Relaxed structures: In3Hf on amorphous ZrO2

The learned potential PET-MAD made the oxide and the electrode by melting and quenching. DFT then relaxed the atoms toward forces of 0.1 eV/Å.

A periodic stack of oxide and electrode (Hf12In36O84Zr42), relaxed in r2SCAN:
174
Lattice="10.5 0 0 0 10.5 0 0 0 26.7998" pbc="T T T"
O 10.463 8.351 0.015
Zr 6.641 8.376 0.197
Zr 7.914 1.766 0.432
Zr 4.051 10.407 0.463
Zr 3.669 3.319 0.761
O 0.207 5.216 0.769
O 7.096 10.417 0.903
O 7.328 3.727 1.059
O 5.887 6.57 1.195
O 1.808 2.583 1.328
Zr 9.795 6.832 1.27
O 9.686 2.672 1.431
O 4.913 8.867 1.45
O 2.23 10.161 1.425
O 4.61 1.526 1.821
O 8.091 8.223 1.771
O 2.406 7.41 1.91
O 10.319 0.057 1.992
O 4.014 4.76 2.141
Zr 4.279 7.143 2.458
O 8.681 5.649 2.628
Zr 8.364 9.988 2.608
O 7.696 1.608 2.663
Zr 0.828 1.809 2.865
Zr 8.292 3.631 2.902
Zr 1.603 8.866 3.061
O 10.343 7.661 3.19
Zr 5.681 1.24 3.633
O 3.53 8.723 3.812
O 6.654 9.964 3.801
O 10.099 3.078 3.894
O 6.027 3.311 3.979
O 1.407 0.251 4.103
O 2.565 2.87 4.064
Zr 4.03 4.366 4.136
O 5.207 6.295 4.219
O 2.655 5.796 4.431
Zr 8.995 6.596 4.414
O 9.22 9.988 4.551
O 8.259 4.568 4.858
O 4.189 0.88 5
O 7.644 7.682 5.433
O 1.386 8.491 5.506
O 6.899 1.36 5.582
O 10.361 5.953 5.698
Zr 3.56 9.457 5.708
Zr 7.513 9.931 5.796
Zr 10.179 3.75 5.863
Zr 2.636 2.171 6.016
Zr 6.92 3.348 6.048
Zr 5.704 7.063 6.043
Zr 0.313 10.293 5.958
O 0.537 1.844 6.054
O 4.249 3.612 6.146
Zr 1.91 6.317 6.116
O 5.593 9.165 6.25
O 1.595 4.174 6.428
O 3.699 7.432 6.387
O 2.334 0.196 6.759
O 6.17 5.194 6.754
O 8.657 3.218 7.01
O 9.087 10.169 7.091
Hf 4.79 4.367 8.062
In 5.531 1.736 8.908
In 8.869 0.822 9.264
In 2.594 5.761 9.264
In 5.855 7.133 9.442
In 7.68 3.658 9.747
In 2.834 2.769 9.907
In 6.243 9.911 10.268
In 0.881 0.058 10.441
In 10.376 3.361 10.858
In 0.563 6.99 10.917
Hf 5.354 4.934 11.203
In 8.863 8.969 11.366
In 8.367 6.016 11.539
In 3.418 7.355 11.617
In 4.693 2.242 12.192
Hf 6.356 7.978 12.54
In 4.068 9.936 12.605
In 2.565 4.518 12.738
Hf 1.758 1.692 12.782
In 7.401 3.174 12.815
In 9.316 0.901 12.855
Hf 1.039 9.285 13.153
In 0.043 6.6 13.901
In 4.753 5.992 13.989
Hf 6.482 0.516 14.133
In 10.227 3.713 14.189
Hf 7.666 5.64 14.72
Hf 8.56 8.753 14.68
Hf 5.457 3.281 15.156
In 3.157 0.089 15.268
Hf 0.198 0.881 15.498
Hf 5.605 8.54 15.463
In 2.374 3.016 15.551
In 2.731 7.388 15.649
In 8.184 2.579 16.111
In 0.48 8.745 16.768
In 5.198 5.746 16.942
In 9.997 6.055 16.94
In 5.702 0.824 17.002
In 7.532 7.5 17.388
In 8.428 10.369 17.403
In 2.309 5.327 17.58
Hf 0.187 3.26 17.784
In 2.006 0.819 17.895
In 4.07 9.057 18.043
In 4.181 3.05 18.08
In 7.727 4.621 18.158
O 0.309 3.2 19.786
O 2.303 6.32 19.921
O 5.011 3.447 20.215
O 3.771 9.037 20.299
O 8.097 2.098 20.396
O 9.869 6.526 20.519
O 7.648 8.493 20.52
Zr 7.744 10.419 20.549
Zr 0.708 5.179 20.565
O 9.862 0.141 20.932
O 5.881 0.489 20.992
Zr 6.804 3.499 21.077
Zr 3.344 7.291 21.244
Zr 9.859 2.271 21.399
O 3.022 1.853 21.589
Zr 4.084 0.111 21.667
Zr 8.379 7.078 21.723
Zr 3.714 3.724 21.81
O 4.651 5.842 21.793
O 7.382 5.234 21.997
O 10.067 4.193 22.056
O 2.095 4.979 22.227
O 1.82 8.097 22.316
Zr 0.408 9.762 22.448
O 5.528 3.479 22.755
O 9.586 8.34 22.773
O 8.289 2.584 22.916
O 4.42 8.855 22.917
O 6.705 7.724 22.968
O 7.78 10.492 23.012
O 0.138 1.363 23.089
O 2.323 10.315 23.141
Zr 5.838 6.052 23.54
O 4.793 0.865 23.629
O 8.869 6.289 23.802
O 3.288 3.314 23.919
Zr 8.946 4.297 23.871
Zr 6.216 9.534 23.943
O 3.731 6.543 24.155
Zr 2.772 8.399 24.216
Zr 8.952 1.016 24.377
Zr 2.599 1.392 24.39
Zr 2.136 5.211 24.423
O 10.454 9.787 24.547
O 6.922 4.487 24.644
Zr 5.486 2.659 24.655
O 0.319 4.448 24.719
O 1.24 7.111 24.723
Zr 9.543 7.843 24.895
O 6.958 1.49 25.344
O 7.805 8.933 25.255
O 6.001 6.852 25.441
O 9.076 2.934 25.557
O 1.147 1.617 25.715
O 2.571 9.854 25.706
O 5.242 9.494 25.759
O 3.964 1.682 26.009
O 2.409 4.279 26.247
O 5.116 3.953 26.265
O 9.302 0.565 26.385
O 8.424 6.558 26.523
Zr 0.402 3.487 26.649
Zr 6.695 5.301 26.645
Zr 0.652 10.255 26.727

A periodic stack of oxide and electrode (Hf12In36O84Zr42), relaxed in r2SCAN:
174
Lattice="10.5 0 0 0 10.5 0 0 0 26.8316" pbc="T T T"
Zr 6.472 6.423 0.015
Zr 8.19 9.541 0.04
O 4.657 10.449 0.027
O 3.967 3.345 0.104
Zr 1.672 5.747 0.105
Zr 3.606 8.776 0.139
Zr 7.897 2.695 0.214
O 0.598 1.131 0.439
Zr 2.091 2.49 0.747
O 6.017 1.912 0.798
O 4.73 6.97 0.754
O 8.471 0.865 0.914
O 6.63 4.54 1.067
O 2.25 7.469 1.197
O 6.629 9.233 1.322
O 7.987 6.865 1.4
O 1.821 4.322 1.583
O 0.079 6.23 1.671
O 9.383 9.226 1.832
O 3.524 1.475 1.943
Zr 5.019 3.635 1.854
Zr 5.425 0.336 2.121
Zr 8.924 5.116 2.11
Zr 10.038 0.846 2.227
O 8.763 2.965 2.224
O 4.025 9.241 2.293
Zr 0.536 8.009 2.544
O 1.15 2.151 2.782
O 3.881 5.044 2.869
Zr 3.99 7.15 2.869
O 1.104 10.027 2.865
Zr 7.601 8.336 2.95
O 6.051 7.011 3.123
O 5.604 2.375 3.269
O 6.882 10.259 3.515
Zr 2.553 0.785 3.666
Zr 1.791 4.166 3.726
O 10.226 4.366 3.767
O 2.057 7.499 3.809
O 7.663 4.902 3.887
O 9.459 7.638 3.914
O 9.479 1.099 4.213
O 3.029 2.723 4.427
Zr 8.675 3.114 4.472
O 4.34 0.35 4.665
O 4.336 6.983 4.923
Zr 6.26 6.162 5.028
O 7.224 8.226 5.073
Zr 4.966 2.675 5.312
O 2.033 5.166 5.396
O 7.038 1.944 5.47
Zr 6.984 10.402 5.539
O 1.748 0.452 5.651
O 5.504 4.507 5.753
Zr 2.365 7.071 5.795
Zr 9.113 7.801 5.997
Zr 10.348 0.884 6.1
O 9.805 2.739 6.127
O 0.516 7.774 6.221
O 8.907 9.909 6.272
O 7.931 6.119 6.494
Zr 3.756 10.457 6.684
O 5.694 9.95 6.91
O 4.259 1.88 6.956
O 3.248 8.493 7.002
In 4.663 7.037 8.227
Hf 7.363 5.792 8.359
In 2.139 5.518 8.872
In 7.371 8.751 9.021
In 8.409 3.173 9.463
In 0.405 8.933 9.486
In 0.356 1.381 9.686
In 9.842 6.047 9.739
In 3.657 0.472 9.868
In 5.326 4.003 9.883
In 6.711 0.999 10.095
In 3.278 7.958 10.643
In 2.618 3.175 10.672
In 6.296 6.831 11.063
In 1.498 5.934 11.756
In 8.395 9.183 11.778
Hf 10.246 3.359 11.868
Hf 5.427 9.609 12.073
In 7.296 4.051 12.262
In 2.565 0.429 12.649
Hf 4.871 2.235 12.606
Hf 0.596 8.732 12.6
Hf 9.099 6.338 12.725
Hf 4.318 5.29 12.899
In 7.789 1.245 13.103
In 3.364 7.973 13.748
In 2.118 3.542 13.914
Hf 0.126 0.974 14.219
In 6.261 7.293 14.227
Hf 0.835 6.341 14.618
Hf 9.438 3.683 14.678
Hf 8.973 8.931 14.77
In 5.611 10.367 14.888
In 6.07 4.015 15.037
In 1.412 9.118 15.667
In 2.803 1.313 15.807
In 8.409 6.122 15.881
In 8.203 0.971 16.237
In 3.154 6.372 16.455
In 5.309 1.921 16.965
In 0.189 2.181 17.116
In 0.327 4.988 17.229
In 7.022 8.667 17.19
In 5.745 5.977 17.565
Hf 7.687 3.662 17.657
In 10.166 7.74 17.662
In 4.013 9.661 17.87
In 0.931 10.253 18.557
O 7.569 3.108 19.607
Zr 6.251 1.394 19.788
O 7.875 0.335 19.968
O 5.125 6.615 20.121
O 2.649 4.801 20.325
O 4.872 2.728 20.684
Zr 4.507 4.805 20.764
O 0.288 10.185 20.85
O 7.507 8.229 20.904
O 5.288 0.023 21.011
O 1.209 7.099 20.989
Zr 5.407 8.368 21.005
O 0.072 3.16 21.059
O 9.296 5.378 21.208
Zr 0.926 5.161 21.309
Zr 8.793 9.889 21.449
Zr 8.531 3.429 21.468
O 2.639 0.272 21.837
O 6.814 4.962 21.897
Zr 1.64 8.804 21.928
Zr 0.894 1.488 22.07
O 3.65 8.193 22.072
Zr 8.061 6.69 22.189
Zr 4.249 1.434 22.301
O 9.194 1.401 22.269
O 2.587 2.749 22.331
O 9.638 8.137 22.424
O 6.659 2.284 22.513
O 4.275 5.191 22.759
O 6.041 7.691 22.926
O 7.633 10.034 23.149
O 0.933 4.778 23.338
O 8.455 3.738 23.542
O 0.675 9.992 23.477
Zr 6.094 4.149 23.691
O 1.746 7.587 23.665
Zr 3.702 6.901 23.802
O 4.911 0.385 24.009
Zr 7.92 1.501 23.976
O 0.816 2.098 23.987
O 8.925 6.312 24.024
O 4.406 2.933 24.051
Zr 2.394 3.554 24.277
Zr 10.345 7.878 24.372
Zr 6.137 9.232 24.371
Zr 9.82 4.505 24.934
O 6.08 5.551 25.066
O 4.455 8.188 25.134
O 6.634 2.776 25.249
O 2.931 5.607 25.231
Zr 0.912 0.428 25.323
O 7.111 0.233 25.533
O 9.172 2.203 25.477
O 2.677 1.66 25.629
O 9.819 9.394 25.637
O 0.225 6.372 25.733
O 7.198 8.078 25.734
Zr 4.861 1.684 25.805
O 1.111 3.852 25.984
O 2.038 9.423 25.99
O 8.922 4.538 26.791

A periodic stack of oxide and electrode (Hf12In36O84Zr42), relaxed in r2SCAN:
174
Lattice="10.5 0 0 0 10.5 0 0 0 27.2159" pbc="T T T"
Zr 8.685 9.174 0.25
Zr 6.8 5.817 0.393
Zr 3.495 7.526 0.407
O 2.498 0.637 0.549
O 4.763 9.151 0.487
O 8.391 2.471 0.75
Zr 9.773 4.182 0.691
O 1.008 2.854 0.852
Zr 6.293 2.459 1.1
O 7.242 7.856 1.111
O 1.881 8.553 1.067
O 10.363 0.15 1.154
O 4.967 6.417 1.271
O 0.687 5.31 1.477
O 9.726 7.979 1.513
O 5.206 0.886 1.714
O 6.102 4.366 1.822
O 7.789 10.284 1.776
O 3.143 3.971 1.859
O 8.331 5.431 1.913
Zr 5.887 9.518 2.207
Zr 0.903 7.116 2.303
Zr 1.932 10.291 2.348
Zr 9.135 1.295 2.569
O 2.993 6.949 2.664
O 9.739 3.322 2.78
Zr 4.263 5.269 2.895
Zr 1.506 3.15 2.995
Zr 8.279 7.35 2.973
O 7.239 2.211 3.109
O 3.759 9.593 3.207
O 2.972 1.653 3.33
O 0.612 1.088 3.374
Zr 7.559 4.208 3.485
O 6.247 7.989 3.507
O 10.123 6.653 3.779
O 1.248 8.766 3.77
O 5.491 4.142 4.101
O 2.253 4.724 4.052
O 6.148 0.009 4.275
O 8.623 8.683 4.42
O 7.642 6.002 4.549
O 8.999 1.051 4.647
Zr 3.238 7.908 4.603
Zr 4.065 0.657 4.732
O 4.291 6.194 4.868
O 0.785 3.014 5.267
Zr 7.185 1.524 5.436
Zr 6.621 8.684 5.423
Zr 0.467 1.031 5.496
O 7.778 3.603 5.465
Zr 10.299 7.817 5.505
O 2.323 0.317 5.636
O 1.744 7.05 5.704
O 4.576 8.993 5.689
O 5.141 2.122 5.756
Zr 1.411 4.901 5.883
Zr 4.86 4.346 6
O 10.037 5.76 6.237
O 10.217 9.769 6.438
Zr 8.045 5.416 6.526
O 7.28 10.227 6.597
O 3.059 4.33 6.829
O 8.064 7.693 6.754
O 6.111 5.381 7.055
Hf 8.778 9.449 7.773
In 8.064 2.246 8.371
In 0.249 7.251 8.899
In 2.384 5.153 9.217
In 0.272 2.184 9.376
In 4.626 8.936 9.696
In 8.988 4.938 9.846
In 5.287 6.356 9.852
In 1.428 9.935 10.021
In 3.201 2.127 10.218
In 6.258 3.648 10.206
In 6.105 0.842 10.338
In 8.005 7.682 10.384
In 8.943 0.077 10.57
In 2.102 7.368 11.278
In 0.958 3.987 11.65
Hf 3.831 4.735 11.858
Hf 3.683 10.29 12.013
Hf 8.777 2.881 12.061
Hf 6.81 5.627 12.399
Hf 0.58 0.773 12.604
Hf 6.745 9.529 12.693
Hf 5.862 2.397 13.019
Hf 4.474 7.539 13.134
In 2.954 2.312 13.512
In 9.63 5.811 13.579
In 9.533 8.786 13.624
In 2.046 5.887 14.234
In 1.947 8.971 14.171
In 8.484 1.139 14.31
Hf 0.311 3.197 14.505
In 5.019 5.103 14.847
In 4.82 10.484 14.817
Hf 7.771 3.993 14.931
Hf 7.207 7.269 14.913
In 1.294 0.86 15.859
In 2.789 3.631 16.244
In 7.409 9.933 16.266
In 5.647 2.582 16.354
In 4.685 7.968 16.405
In 9.784 7.793 16.671
In 10.374 5.049 16.771
In 8.883 2.228 17.213
In 2.047 8.805 17.244
In 7.295 5.465 17.434
In 3.852 0.683 17.666
In 9.679 10.207 18.407
In 7.192 8.116 18.566
O 4.292 9.444 20.424
O 1.88 7.764 20.527
O 2.961 2.61 20.561
O 0.594 4.696 20.582
O 10.35 10.022 20.562
O 7.762 5.45 20.747
Zr 3.404 0.707 20.928
O 3.962 5.75 20.964
Zr 2.471 4.391 21.125
O 5.797 7.594 21.097
O 7.655 0.37 21.425
O 8.545 2.813 21.529
Zr 3.639 7.724 21.464
Zr 9.399 4.779 21.583
Zr 6.113 9.561 21.559
Zr 0.481 8.344 21.772
Zr 9.653 0.91 21.881
O 5.167 1 21.868
Zr 6.176 5.789 21.854
O 2.238 10.25 22.237
Zr 6.829 2.19 22.427
O 5.691 3.903 22.368
O 9.875 6.775 22.447
O 0.527 2.164 22.68
O 4.519 8.942 22.993
O 2.229 4.524 23.096
O 10.075 9.723 23.07
O 2.094 7.723 23.182
O 7.027 8.852 23.318
O 9.502 4.316 23.587
O 4.713 6.381 23.566
O 7.336 5.831 23.662
O 8.312 1.152 23.785
Zr 2.727 9.556 24.119
Zr 0.766 3.445 24.16
O 6.593 2.795 24.355
Zr 8.568 9.626 24.414
Zr 2.787 6.083 24.626
Zr 5.817 4.687 24.68
Zr 9.357 6.158 24.662
Zr 5.584 8.284 24.778
O 0.796 5.527 24.974
O 4.429 10.238 25.118
O 3.903 4.438 25.213
O 1.415 10.393 25.313
O 9.464 8.071 25.412
O 3.459 7.918 25.469
O 1.954 2.576 25.627
Zr 7.968 2.134 25.71
O 9.944 2.881 25.913
O 5.92 6.527 25.91
O 7.115 9.094 25.887
O 9.154 0.3 26.108
O 6.737 4.001 26.515
O 8.836 5.526 26.541
Zr 0.662 1.139 26.672
O 6.474 1.183 26.65
O 2.683 5.857 26.803
Zr 4.395 0.59 26.932
Zr 2.843 3.782 27.042
O 4.448 2.639 27.18
